Relaxed structures: P63/mcm Y5Si3(0001) on P3121 AlPO4(0001)

2 cells of Y5Si3(0001) on 6 of AlPO4(0001), with [11-20] along [01-10]; the film is strained by +0.4% and +0.4% in the plane and −0.2% along its normal. The learned potential PET-MAD placed the film on the substrate, for up to three pairs of terminations. DFT then relaxed up to 6 Å on each side of the interface, with the rest of the substrate held and the rest of the film rigid, and the same atoms of each slab alone.

The interface (36 Al, 144 O, 36 P, 24 Si and 40 Y atoms), relaxed in r2SCAN+rVV10:
280
Lattice="-7.3379 -4.2365 0 7.3379 -12.7096 0 0 0 48" pbc="T T F"
O 0.085 -12.511 6.985
O -2.361 -8.274 6.985
O -4.807 -4.038 6.985
O 5.372 -12.448 7.243
O 2.926 -8.211 7.243
O 0.48 -3.975 7.243
O 3.63 -14.115 8.337
P -0.284 -12.976 8.308
Al 6.633 -11.811 8.327
O 1.184 -9.879 8.337
P -2.73 -8.74 8.308
Al 4.187 -7.574 8.327
O -1.262 -5.642 8.337
P -5.176 -4.503 8.308
Al 1.741 -3.338 8.327
O -1.065 -14.336 8.367
P 4.418 -12.888 8.398
O -3.511 -10.1 8.367
P 1.972 -8.652 8.398
O -5.957 -5.863 8.367
P -0.474 -4.415 8.398
O 1.025 -16.107 8.936
O -1.421 -11.871 8.936
O 3.722 -11.631 8.944
O -3.867 -7.634 8.936
O 1.276 -7.395 8.944
O -1.17 -3.158 8.944
O 0.77 -13.122 9.431
O -1.676 -8.885 9.431
O -4.122 -4.649 9.431
O 5.744 -13.022 9.475
O 3.298 -8.785 9.475
O 0.852 -4.548 9.475
Al 1.307 -14.649 10.118
Al -1.139 -10.412 10.118
Al -3.585 -6.176 10.118
Al 3.688 -10.403 10.163
Al 1.242 -6.166 10.163
Al -1.204 -1.93 10.163
O 2.789 -14.463 10.951
O 0.343 -10.226 10.951
O 5.218 -10.195 10.959
O -2.103 -5.99 10.951
O 2.772 -5.958 10.959
O 0.326 -1.721 10.959
O 0.195 -15.158 11.391
O -2.251 -10.921 11.391
O -4.697 -6.685 11.391
O 2.662 -10.907 11.464
O 0.216 -6.67 11.464
O -2.23 -2.434 11.464
P 1.268 -10.744 12.043
P 6.155 -10.737 12.031
P -1.178 -6.508 12.043
P 3.709 -6.5 12.031
P -3.624 -2.271 12.043
P 1.263 -2.264 12.031
O 0.79 -12.092 12.566
O 5.682 -12.092 12.566
O -1.656 -7.855 12.566
O 3.236 -7.855 12.566
O -4.102 -3.619 12.566
O 0.79 -3.619 12.566
O -1.154 -13.985 13.199
O 3.738 -13.985 13.199
O -3.6 -9.748 13.199
O 1.292 -9.748 13.199
O -6.046 -5.511 13.199
O -1.154 -5.511 13.199
Al -0.189 -12.71 13.868
Al 4.703 -12.71 13.868
Al -2.635 -8.473 13.868
Al 2.257 -8.473 13.868
Al -5.081 -4.237 13.868
Al -0.189 -4.237 13.868
O 1.292 -15.671 14.537
O -1.154 -11.435 14.537
O 3.738 -11.435 14.537
O -3.6 -7.198 14.537
O 1.292 -7.198 14.537
O -1.154 -2.962 14.537
O 0.79 -13.327 15.171
O 5.682 -13.327 15.171
O -1.656 -9.091 15.171
O 3.236 -9.091 15.171
O -4.102 -4.854 15.171
O 0.79 -4.854 15.171
P 1.319 -14.662 15.682
P -1.127 -10.425 15.682
P 3.765 -10.425 15.682
P -3.573 -6.189 15.682
P 1.319 -6.189 15.682
P -1.127 -1.952 15.682
O 2.739 -14.452 16.193
O 0.293 -10.216 16.193
O 5.185 -10.216 16.193
O -2.153 -5.979 16.193
O 2.739 -5.979 16.193
O 0.293 -1.743 16.193
O 0.458 -15.19 16.827
O -1.988 -10.953 16.827
O 2.904 -10.953 16.827
O -4.434 -6.717 16.827
O 0.458 -6.717 16.827
O -1.988 -2.48 16.827
Al 1.317 -10.755 17.496
Al 6.209 -10.755 17.496
Al -1.129 -6.518 17.496
Al 3.763 -6.518 17.496
Al -3.575 -2.282 17.496
Al 1.317 -2.282 17.496
O 0.696 -12.228 18.165
O 5.588 -12.228 18.165
O -1.75 -7.992 18.165
O 3.142 -7.992 18.165
O -4.196 -3.755 18.165
O 0.696 -3.755 18.165
O -1.083 -13.835 18.799
O 3.809 -13.835 18.799
O -3.529 -9.598 18.799
O 1.363 -9.598 18.799
O -5.975 -5.362 18.799
O -1.083 -5.362 18.799
P -0.192 -12.71 19.31
P 4.7 -12.71 19.31
P -2.638 -8.473 19.31
P 2.255 -8.473 19.31
P -5.083 -4.237 19.31
P -0.192 -4.237 19.31
O 1.363 -15.821 19.821
O -1.083 -11.585 19.821
O 3.809 -11.585 19.821
O -3.529 -7.348 19.821
O 1.363 -7.348 19.821
O -1.083 -3.111 19.821
O 0.696 -13.191 20.455
O 5.588 -13.191 20.455
O -1.75 -8.954 20.455
O 3.142 -8.954 20.455
O -4.196 -4.718 20.455
O 0.696 -4.718 20.455
Al 1.317 -14.664 21.124
Al -1.129 -10.428 21.124
Al 3.763 -10.428 21.124
Al -3.575 -6.191 21.124
Al 1.317 -6.191 21.124
Al -1.129 -1.955 21.124
O 2.904 -14.466 21.793
O 0.458 -10.229 21.793
O 5.35 -10.229 21.793
O -1.988 -5.993 21.793
O 2.904 -5.993 21.793
O 0.458 -1.756 21.793
O 0.293 -15.203 22.426
O -2.153 -10.967 22.426
O 2.739 -10.967 22.426
O -4.599 -6.73 22.426
O 0.293 -6.73 22.426
O -2.153 -2.494 22.426
P 1.317 -10.761 22.941
P 6.206 -10.786 22.932
P 3.76 -6.547 22.926
P -3.566 -2.278 22.941
P -6.02 -6.49 22.96
P -1.115 -6.441 22.969
O 5.698 -12.134 23.422
O 3.261 -7.913 23.387
O -4.088 -3.625 23.428
O 0.777 -12.102 23.468
O 0.811 -3.568 23.546
O -1.663 -7.744 23.586
O -6.088 -5.41 24.042
O -1.129 -5.359 24.043
O -1.171 -14.029 24.107
O 3.78 -13.998 24.108
O -3.605 -9.796 24.093
O 1.276 -9.766 24.1
Al -0.328 -12.652 24.69
Al 2.3 -8.498 24.715
Al -2.822 -8.386 24.712
Al -5.129 -4.141 24.715
Al 4.789 -12.747 24.786
Al -0.14 -4.182 24.894
O 1.339 -15.397 25.226
O -1.378 -11.343 25.207
O -4.035 -7.263 25.248
O 1.413 -7.154 25.308
O 3.803 -11.461 25.382
O -0.816 -2.816 25.716
O 3.235 -9.153 26.006
O -4.225 -4.859 26.014
O 5.797 -13.227 26.112
O 0.564 -13.181 26.212
O -1.92 -9.053 26.192
O 0.582 -5.046 26.213
P -3.871 -6.288 26.448
P 1.256 -14.637 26.545
P -1.577 -10.585 26.524
P 3.571 -10.531 26.572
P 1.098 -6.419 26.615
O -2.367 -6.357 26.794
P -1.082 -1.794 26.826
O 2.641 -14.218 27.044
O 2.305 -11.101 27.319
O -0.216 -10.568 27.267
O 0.006 -7.302 27.337
O -2.573 -11.165 27.464
O 0.431 -15.351 27.555
O -4.689 -6.761 27.614
Al 0.839 -11.981 27.692
O 4.594 -10.468 27.659
Al -1.667 -7.712 27.686
O 2.158 -6.356 27.669
O -2.24 -2.373 27.7
O 0.022 -1.539 27.834
Al 3.578 -14.629 28.538
Y -1.624 -11.038 29.522
Y 3.182 -10.856 29.506
Y 1.036 -7.23 29.464
Y 0.622 -16.049 29.643
Y -4.679 -6.67 29.778
Y -1.002 -2.386 29.817
Si 0.748 -12.771 29.974
Si -1.923 -8.183 30.017
Si -3.899 -3.836 30.126
Si 5.306 -12.531 30.314
Si 0.776 -4.498 30.348
Si 3.438 -8.245 30.471
Y -1.681 -5.488 31.349
Y 3.124 -13.939 31.443
Y -1.62 -14.003 31.47
Y -4.13 -9.718 31.498
Y -4.814 -4.446 32.985
Si 0.735 -14.857 33.121
Y 6.261 -12.967 33.093
Y 0.745 -11.842 33.071
Si -2.135 -11.392 33.098
Y -1.094 -8.648 33.056
Si -3.689 -7.138 33.066
Si 0.742 -6.384 33.12
Y 0.737 -3.342 33.106
Si -2.162 -2.948 33.112
Si 3.632 -11.4 33.157
Y 2.596 -8.672 33.186
Y -1.704 -13.969 34.676
Y 3.193 -13.969 34.676
Y -4.145 -9.732 34.676
Y -1.704 -5.496 34.676
Y 0.745 -16.129 36.234
Y -1.057 -10.774 36.235
Y 2.546 -10.771 36.235
Y 0.745 -7.656 36.234
Y -4.792 -6.534 36.235
Y -1.056 -2.3 36.235
Si 0.747 -13.044 36.291
Si 5.216 -12.313 36.3
Si -2.122 -8.076 36.3
Si 3.614 -8.078 36.294
Si 0.747 -4.571 36.291
Si -3.724 -3.842 36.294
Y -1.693 -13.971 37.85
Y 3.186 -13.97 37.85
Y -4.152 -9.733 37.85
Y -1.693 -5.498 37.85
Y 6.286 -12.932 39.275
Y 0.744 -11.808 39.276
Y -1.052 -8.695 39.275
Y 2.545 -8.69 39.273
Y -4.793 -4.454 39.273
Y 0.744 -3.335 39.276
Si 0.745 -14.797 39.547
Si -2.206 -11.44 39.529
Si 3.696 -11.441 39.521
Si -3.642 -7.204 39.521
Si 0.745 -6.324 39.547
Si -2.206 -2.967 39.529
Y 3.206 -13.969 40.978
Y -4.132 -9.732 40.978
Y 5.617 -9.736 40.979
Y -1.72 -5.499 40.979

The strained slab of P63/mcm Y5Si3(0001) alone (24 Si and 40 Y atoms), relaxed in r2SCAN+rVV10:
64
Lattice="-7.3379 -4.2365 0 7.3379 -12.7096 0 0 0 24" pbc="T T F"
Y 0.718 -15.908 6.524
Y -1.228 -10.811 6.528
Y 2.668 -10.813 6.525
Y 0.718 -7.434 6.524
Y -4.67 -6.577 6.525
Y -1.228 -2.338 6.528
Si 0.721 -12.879 6.612
Si 5.293 -12.325 6.612
Si -2.045 -8.088 6.612
Si 3.483 -8.091 6.594
Si 0.721 -4.406 6.612
Si -3.855 -3.854 6.593
Y -1.73 -13.918 7.818
Y 3.167 -13.928 7.818
Y -4.17 -9.691 7.818
Y -1.73 -5.445 7.818
Y 6.25 -12.878 9.546
Y 0.72 -11.774 9.548
Y -1.087 -8.641 9.546
Y 2.524 -8.644 9.536
Y -4.814 -4.407 9.536
Y 0.721 -3.301 9.548
Si 0.716 -14.818 9.555
Si -2.173 -11.356 9.563
Si 3.611 -11.359 9.554
Si -3.727 -7.123 9.554
Si 0.716 -6.345 9.555
Si -2.173 -2.883 9.563
Y -1.73 -13.923 11.138
Y 3.166 -13.923 11.139
Y -4.172 -9.687 11.139
Y -1.73 -5.45 11.138
Y 0.719 -16.083 12.696
Y -1.083 -10.728 12.698
Y 2.519 -10.725 12.698
Y 0.719 -7.61 12.696
Y -4.819 -6.488 12.698
Y -1.083 -2.255 12.698
Si 0.721 -12.998 12.753
Si 5.189 -12.267 12.763
Si -2.149 -8.03 12.763
Si 3.587 -8.032 12.757
Si 0.721 -4.525 12.753
Si -3.751 -3.796 12.757
Y -1.72 -13.925 14.313
Y 3.16 -13.924 14.313
Y -4.178 -9.687 14.313
Y -1.72 -5.452 14.313
Y 6.259 -12.886 15.738
Y 0.717 -11.762 15.739
Y -1.079 -8.649 15.738
Y 2.519 -8.644 15.735
Y -4.819 -4.408 15.735
Y 0.717 -3.289 15.739
Si 0.718 -14.751 16.009
Si -2.233 -11.394 15.992
Si 3.67 -11.395 15.983
Si -3.668 -7.158 15.983
Si 0.719 -6.278 16.009
Si -2.233 -2.921 15.992
Y 3.179 -13.923 17.441
Y -4.159 -9.686 17.441
Y 5.591 -9.69 17.442
Y -1.747 -5.454 17.442
